Relaxed crystal structures

ScN (Immm), no spin, relaxed in r2SCAN:
{"group": "Immm", "cell": {"a": 6.657, "b": 6.504, "c": 8.981}, "sites": [["Sc", "4i", 0, 0, 0.2278], ["Sc", "4j", 0.5, 0, 0.2516], ["Sc", "8n", 0.2642, 0.2571, 0], ["N", "4e", 0.1027, 0, 0], ["N", "2b", 0, 0.5, 0.5], ["N", "2d", 0.5, 0, 0.5], ["N", "8k", 0.25, 0.25, 0.25]]}

ZrN (Immm), no spin, relaxed in r2SCAN:
{"group": "Immm", "cell": {"a": 6.686, "b": 6.587, "c": 9.202}, "sites": [["Zr", "4i", 0, 0, 0.2295], ["Zr", "4j", 0.5, 0, 0.254], ["Zr", "8n", 0.2718, 0.2695, 0], ["N", "4e", 0.1046, 0, 0], ["N", "2b", 0, 0.5, 0.5], ["N", "2d", 0.5, 0, 0.5], ["N", "8k", 0.25, 0.25, 0.25]]}
